Relaxed structures from a DFT study of these cases:
- a single Cu adatom on W(110)
- a 2-atom Cu cluster on W(110)
- a 3-atom Cu cluster on W(110)
- a 4-atom Cu cluster on W(110)
- a 5-atom Cu cluster on W(110)
- a 6-atom Cu cluster on W(110)

They can include metastable forms and reference structures, such as a clean host or a free molecule. Learned potentials proposed many of the starting structures, and made any amorphous part.

A slab (Cu6W96), relaxed in r2SCAN+rVV10 with the first 48 atoms held:
102
Lattice="10.9521 -7.7443 0 7.3014 10.3257 0 0 0 25.2" pbc="T T F"
W 7.301 -5.163 2
W 10.039 -5.163 2
W 3.651 -2.581 2
W 6.389 -2.581 2
W 9.127 -2.581 2
W 11.865 -2.581 2
W 0 0 2
W 2.738 0 2
W 5.476 0 2
W 8.214 0 2
W 10.952 0 2
W 13.69 0 2
W 1.825 2.581 2
W 4.563 2.581 2
W 7.301 2.581 2
W 10.039 2.581 2
W 12.778 2.581 2
W 15.516 2.581 2
W 3.651 5.163 2
W 6.389 5.163 2
W 9.127 5.163 2
W 11.865 5.163 2
W 5.476 7.744 2
W 8.214 7.744 2
W 9.127 -6.454 4.236
W 5.476 -3.872 4.236
W 8.214 -3.872 4.236
W 10.952 -3.872 4.236
W 1.825 -1.291 4.236
W 4.563 -1.291 4.236
W 7.301 -1.291 4.236
W 10.039 -1.291 4.236
W 12.778 -1.291 4.236
W 0.913 1.291 4.236
W 3.651 1.291 4.236
W 6.389 1.291 4.236
W 9.127 1.291 4.236
W 11.865 1.291 4.236
W 14.603 1.291 4.236
W 2.738 3.872 4.236
W 5.476 3.872 4.236
W 8.214 3.872 4.236
W 10.952 3.872 4.236
W 13.69 3.872 4.236
W 4.563 6.454 4.236
W 7.301 6.454 4.236
W 10.039 6.454 4.236
W 6.389 9.035 4.236
W 10.046 -5.16 6.482
W 12.781 -5.154 6.474
W 3.65 -2.579 6.499
W 6.388 -2.585 6.489
W 9.133 -2.571 6.472
W 11.872 -2.571 6.46
W 0.002 -0.001 6.487
W 2.732 0.002 6.494
W 5.474 -0.008 6.488
W 8.21 0.003 6.48
W 10.948 0.012 6.463
W 13.684 -0.008 6.455
W 4.568 2.577 6.477
W 7.301 2.579 6.478
W 10.036 2.588 6.475
W 12.771 2.577 6.475
W 15.512 2.574 6.485
W 3.657 5.157 6.472
W 6.393 5.157 6.475
W 9.129 5.171 6.482
W 11.869 5.162 6.493
W 14.596 5.153 6.473
W 5.473 7.732 6.469
W 8.211 7.751 6.492
W 8.208 -3.852 8.644
W 12.781 -1.286 8.619
W 10.051 -1.24 8.65
W 14.556 1.226 8.643
W 3.658 1.293 8.646
W 6.392 1.288 8.646
W 9.115 1.307 8.641
W 11.851 1.295 8.634
W 2.754 3.871 8.637
W 5.489 3.864 8.641
W 8.211 3.873 8.644
W 10.948 3.875 8.644
W 4.57 6.436 8.634
W 7.304 6.442 8.646
W 10.041 6.467 8.649
W 11.9 -6.387 8.687
W 11.005 -3.796 8.672
W 4.558 -1.296 8.651
W 7.314 -1.288 8.671
W 13.661 3.817 8.693
W 16.428 3.853 8.65
W 12.801 6.43 8.69
W 6.344 8.963 8.676
W 9.083 9.064 8.696
Cu 10.173 -5.139 10.599
Cu 9.293 -2.813 10.587
Cu 15.463 2.538 10.576
Cu 18.016 2.728 10.617
Cu 7.624 -5.28 10.653
Cu 9.154 -6.449 12.222

A slab (Cu6W96), relaxed in RPBE with the first 48 atoms held:
102
Lattice="11.0765 -7.8323 0 7.3843 10.443 0 0 0 25.4863" pbc="T T F"
W 7.384 -5.222 2.023
W 10.153 -5.222 2.023
W 3.692 -2.61 2.023
W 6.462 -2.61 2.023
W 9.231 -2.61 2.023
W 12 -2.61 2.023
W 0 0 2.023
W 2.769 0 2.023
W 5.538 0 2.023
W 8.307 0 2.023
W 11.076 0 2.023
W 13.846 0 2.023
W 1.846 2.61 2.023
W 4.615 2.61 2.023
W 7.384 2.61 2.023
W 10.153 2.61 2.023
W 12.923 2.61 2.023
W 15.692 2.61 2.023
W 3.693 5.222 2.023
W 6.462 5.222 2.023
W 9.231 5.222 2.023
W 12 5.222 2.023
W 5.538 7.832 2.023
W 8.307 7.832 2.023
W 9.231 -6.527 4.284
W 5.538 -3.916 4.284
W 8.307 -3.916 4.284
W 11.076 -3.916 4.284
W 1.846 -1.306 4.284
W 4.615 -1.306 4.284
W 7.384 -1.306 4.284
W 10.153 -1.306 4.284
W 12.923 -1.306 4.284
W 0.923 1.306 4.284
W 3.692 1.306 4.284
W 6.462 1.306 4.284
W 9.231 1.306 4.284
W 12 1.306 4.284
W 14.769 1.306 4.284
W 2.769 3.916 4.284
W 5.538 3.916 4.284
W 8.307 3.916 4.284
W 11.076 3.916 4.284
W 13.846 3.916 4.284
W 4.615 6.527 4.284
W 7.384 6.527 4.284
W 10.153 6.527 4.284
W 6.462 9.138 4.284
W 10.161 -5.217 6.547
W 11.993 -2.609 6.544
W 14.76 -2.616 6.533
W 5.55 0.005 6.535
W 8.311 0 6.545
W 11.073 0 6.545
W 13.834 -0.005 6.535
W 1.852 2.62 6.54
W 4.624 2.616 6.533
W 7.391 2.609 6.544
W 6.456 5.212 6.54
W 9.223 5.216 6.547
W 6.452 -2.614 6.562
W 9.223 -2.611 6.55
W 0.011 0.009 6.555
W 2.778 0.011 6.55
W 10.161 2.611 6.55
W 12.932 2.614 6.562
W 15.696 2.611 6.568
W 12.001 5.224 6.573
W 14.768 5.219 6.573
W 5.529 7.821 6.55
W 8.297 7.823 6.555
W 11.072 7.832 6.568
W 8.298 -3.904 8.739
W 11.073 -3.903 8.726
W 13.841 -3.907 8.722
W 15.647 -1.357 8.738
W 7.395 -1.3 8.734
W 10.147 -1.302 8.732
W 12.904 -1.306 8.722
W 6.48 1.306 8.722
W 9.237 1.302 8.732
W 11.989 1.3 8.734
W 3.737 1.357 8.738
W 5.543 3.907 8.722
W 8.311 3.903 8.726
W 11.085 3.904 8.739
W 9.288 -6.463 8.776
W 1.868 -1.288 8.773
W 4.675 -1.24 8.761
W 14.709 1.24 8.761
W 17.516 1.288 8.773
W 0.982 1.374 8.772
W 13.876 3.898 8.782
W 7.325 6.458 8.772
W 10.095 6.463 8.776
W 12.892 6.545 8.782
Cu 3.499 -2.462 10.704
Cu 15.886 2.461 10.704
Cu 2.63 0.014 10.76
Cu 5.68 7.817 10.76
Cu 8.288 7.897 10.768
Cu 7.405 10.376 10.768

A slab (Cu6W96), relaxed in PBEsol with the first 48 atoms held:
102
Lattice="10.9275 -7.7269 0 7.285 10.3025 0 0 0 25.1433" pbc="T T F"
W 7.285 -5.151 1.995
W 10.017 -5.151 1.995
W 3.643 -2.575 1.995
W 6.375 -2.575 1.995
W 9.106 -2.575 1.995
W 11.838 -2.575 1.995
W 0 0 1.995
W 2.732 0 1.995
W 5.464 0 1.995
W 8.195 0 1.995
W 10.927 0 1.995
W 13.659 0 1.995
W 1.821 2.575 1.995
W 4.553 2.575 1.995
W 7.285 2.575 1.995
W 10.017 2.575 1.995
W 12.749 2.575 1.995
W 15.481 2.575 1.995
W 3.643 5.151 1.995
W 6.375 5.151 1.995
W 9.106 5.151 1.995
W 11.838 5.151 1.995
W 5.464 7.727 1.995
W 8.195 7.727 1.995
W 9.106 -6.439 4.227
W 5.464 -3.863 4.227
W 8.195 -3.863 4.227
W 10.927 -3.863 4.227
W 1.821 -1.288 4.227
W 4.553 -1.288 4.227
W 7.285 -1.288 4.227
W 10.017 -1.288 4.227
W 12.749 -1.288 4.227
W 0.911 1.288 4.227
W 3.643 1.288 4.227
W 6.375 1.288 4.227
W 9.106 1.288 4.227
W 11.838 1.288 4.227
W 14.57 1.288 4.227
W 2.732 3.863 4.227
W 5.464 3.863 4.227
W 8.195 3.863 4.227
W 10.927 3.863 4.227
W 13.659 3.863 4.227
W 4.553 6.439 4.227
W 7.285 6.44 4.227
W 10.017 6.44 4.227
W 6.375 9.015 4.227
W 14.562 -2.58 6.444
W 5.475 0.005 6.444
W 13.648 -0.005 6.444
W 1.827 2.586 6.449
W 4.561 2.58 6.444
W 6.368 5.141 6.449
W 10.024 -5.145 6.455
W 6.366 -2.579 6.471
W 9.098 -2.576 6.459
W 11.832 -2.574 6.453
W 0.011 0.012 6.457
W 2.743 0.013 6.455
W 8.199 -0.001 6.454
W 10.924 0.001 6.454
W 7.291 2.574 6.453
W 10.025 2.576 6.459
W 12.757 2.579 6.471
W 15.483 2.577 6.476
W 9.099 5.145 6.455
W 14.568 5.15 6.483
W 11.839 5.153 6.483
W 5.453 7.714 6.455
W 8.185 7.715 6.457
W 10.925 7.726 6.476
W 8.184 -3.851 8.624
W 13.655 -3.854 8.607
W 10.923 -3.848 8.61
W 1.839 -1.273 8.63
W 7.295 -1.282 8.619
W 10.01 -1.284 8.614
W 12.73 -1.288 8.606
W 15.437 -1.338 8.627
W 4.611 -1.22 8.643
W 14.512 1.22 8.643
W 3.686 1.339 8.627
W 6.393 1.288 8.606
W 9.113 1.284 8.614
W 11.828 1.282 8.619
W 17.284 1.273 8.629
W 8.2 3.848 8.61
W 5.468 3.854 8.607
W 10.939 3.851 8.624
W 9.168 -6.373 8.657
W 0.97 1.357 8.654
W 13.695 3.844 8.668
W 7.226 6.37 8.654
W 9.955 6.373 8.657
W 12.713 6.459 8.668
Cu 3.413 -2.406 10.515
Cu 15.711 2.405 10.515
Cu 2.572 -0.001 10.571
Cu 5.625 7.727 10.571
Cu 8.168 7.811 10.579
Cu 7.315 10.216 10.579

A slab (Cu6W96), relaxed in RPBE with the first 48 atoms held:
102
Lattice="11.0765 -7.8323 0 7.3843 10.443 0 0 0 25.4863" pbc="T T F"
W 7.384 -5.222 2.023
W 10.153 -5.222 2.023
W 3.692 -2.61 2.023
W 6.462 -2.61 2.023
W 9.231 -2.61 2.023
W 12 -2.61 2.023
W 0 0 2.023
W 2.769 0 2.023
W 5.538 0 2.023
W 8.307 0 2.023
W 11.076 0 2.023
W 13.846 0 2.023
W 1.846 2.61 2.023
W 4.615 2.61 2.023
W 7.384 2.61 2.023
W 10.153 2.61 2.023
W 12.923 2.61 2.023
W 15.692 2.61 2.023
W 3.693 5.222 2.023
W 6.462 5.222 2.023
W 9.231 5.222 2.023
W 12 5.222 2.023
W 5.538 7.832 2.023
W 8.307 7.832 2.023
W 9.231 -6.527 4.284
W 5.538 -3.916 4.284
W 8.307 -3.916 4.284
W 11.076 -3.916 4.284
W 1.846 -1.306 4.284
W 4.615 -1.306 4.284
W 7.384 -1.306 4.284
W 10.153 -1.306 4.284
W 12.923 -1.306 4.284
W 0.923 1.306 4.284
W 3.692 1.306 4.284
W 6.462 1.306 4.284
W 9.231 1.306 4.284
W 12 1.306 4.284
W 14.769 1.306 4.284
W 2.769 3.916 4.284
W 5.538 3.916 4.284
W 8.307 3.916 4.284
W 11.076 3.916 4.284
W 13.846 3.916 4.284
W 4.615 6.527 4.284
W 7.384 6.527 4.284
W 10.153 6.527 4.284
W 6.462 9.138 4.284
W 12.924 -5.21 6.545
W 9.238 -2.6 6.545
W 12.005 -2.6 6.531
W 11.073 0.014 6.53
W 13.839 -0.009 6.523
W 4.619 2.606 6.549
W 10.15 2.618 6.547
W 12.916 2.606 6.544
W 3.698 5.215 6.543
W 6.466 5.216 6.547
W 14.764 5.209 6.549
W 5.534 7.819 6.538
W 10.159 -5.219 6.558
W 3.692 -2.609 6.572
W 6.462 -2.616 6.563
W 0.001 0 6.562
W 2.761 0.002 6.568
W 5.536 -0.009 6.56
W 8.302 0.003 6.551
W 7.384 2.609 6.55
W 15.688 2.603 6.559
W 9.233 5.23 6.554
W 12.007 5.22 6.566
W 8.304 7.84 6.564
W 8.304 -3.894 8.747
W 4.611 -1.31 8.741
W 10.165 -1.252 8.736
W 12.925 -1.3 8.705
W 14.723 1.241 8.733
W 3.697 1.309 8.736
W 6.464 1.303 8.737
W 9.22 1.323 8.731
W 11.987 1.31 8.72
W 2.782 3.917 8.726
W 5.549 3.908 8.732
W 8.305 3.918 8.734
W 11.075 3.919 8.734
W 4.621 6.51 8.722
W 7.386 6.516 8.736
W 10.155 6.538 8.74
W 12.033 -6.46 8.781
W 11.126 -3.839 8.77
W 7.396 -1.301 8.762
W 13.82 3.859 8.786
W 16.613 3.893 8.755
W 12.946 6.502 8.78
W 6.415 9.065 8.768
W 9.187 9.165 8.787
Cu 9.403 -2.815 10.744
Cu 15.635 2.543 10.741
Cu 7.697 -5.338 10.816
Cu 10.312 -5.203 10.766
Cu 18.25 2.731 10.776
Cu 9.266 -6.54 12.466

A slab (Cu6W96), relaxed in PBEsol with the first 48 atoms held:
102
Lattice="10.9275 -7.7269 0 7.285 10.3025 0 0 0 25.1433" pbc="T T F"
W 7.285 -5.151 1.995
W 10.017 -5.151 1.995
W 3.643 -2.575 1.995
W 6.375 -2.575 1.995
W 9.106 -2.575 1.995
W 11.838 -2.575 1.995
W 0 0 1.995
W 2.732 0 1.995
W 5.464 0 1.995
W 8.195 0 1.995
W 10.927 0 1.995
W 13.659 0 1.995
W 1.821 2.575 1.995
W 4.553 2.575 1.995
W 7.285 2.575 1.995
W 10.017 2.575 1.995
W 12.749 2.575 1.995
W 15.481 2.575 1.995
W 3.643 5.151 1.995
W 6.375 5.151 1.995
W 9.106 5.151 1.995
W 11.838 5.151 1.995
W 5.464 7.727 1.995
W 8.195 7.727 1.995
W 9.106 -6.439 4.227
W 5.464 -3.863 4.227
W 8.195 -3.863 4.227
W 10.927 -3.863 4.227
W 1.821 -1.288 4.227
W 4.553 -1.288 4.227
W 7.285 -1.288 4.227
W 10.017 -1.288 4.227
W 12.749 -1.288 4.227
W 0.911 1.288 4.227
W 3.643 1.288 4.227
W 6.375 1.288 4.227
W 9.106 1.288 4.227
W 11.838 1.288 4.227
W 14.57 1.288 4.227
W 2.732 3.863 4.227
W 5.464 3.863 4.227
W 8.195 3.863 4.227
W 10.927 3.863 4.227
W 13.659 3.863 4.227
W 4.553 6.439 4.227
W 7.285 6.44 4.227
W 10.017 6.44 4.227
W 6.375 9.015 4.227
W 11.845 -2.564 6.438
W 10.924 0.013 6.44
W 13.653 -0.009 6.432
W 5.46 7.714 6.446
W 10.025 -5.148 6.462
W 12.752 -5.14 6.453
W 3.642 -2.574 6.481
W 6.373 -2.58 6.471
W 9.114 -2.564 6.452
W 0.002 0 6.471
W 2.725 0.002 6.477
W 5.462 -0.009 6.469
W 8.19 0.003 6.46
W 4.557 2.57 6.458
W 7.285 2.573 6.459
W 10.013 2.583 6.456
W 12.742 2.57 6.453
W 15.476 2.567 6.465
W 3.649 5.145 6.452
W 6.38 5.146 6.456
W 14.564 5.138 6.455
W 9.109 5.16 6.463
W 11.844 5.15 6.475
W 8.192 7.735 6.474
W 8.19 -3.844 8.614
W 10.98 -3.783 8.645
W 4.548 -1.293 8.625
W 7.299 -1.286 8.646
W 12.751 -1.283 8.588
W 10.027 -1.233 8.622
W 14.521 1.221 8.615
W 3.649 1.291 8.619
W 6.377 1.284 8.619
W 9.095 1.305 8.615
W 11.823 1.292 8.604
W 16.392 3.844 8.621
W 2.749 3.864 8.608
W 5.476 3.855 8.614
W 8.194 3.866 8.616
W 10.925 3.866 8.618
W 4.559 6.42 8.605
W 7.288 6.428 8.619
W 10.019 6.452 8.623
W 11.873 -6.368 8.662
W 13.633 3.805 8.67
W 12.772 6.412 8.664
W 6.324 8.941 8.651
W 9.06 9.045 8.672
Cu 15.429 2.522 10.546
Cu 7.616 -5.272 10.621
Cu 10.17 -5.131 10.573
Cu 9.286 -2.807 10.552
Cu 17.981 2.715 10.583
Cu 9.14 -6.443 12.192
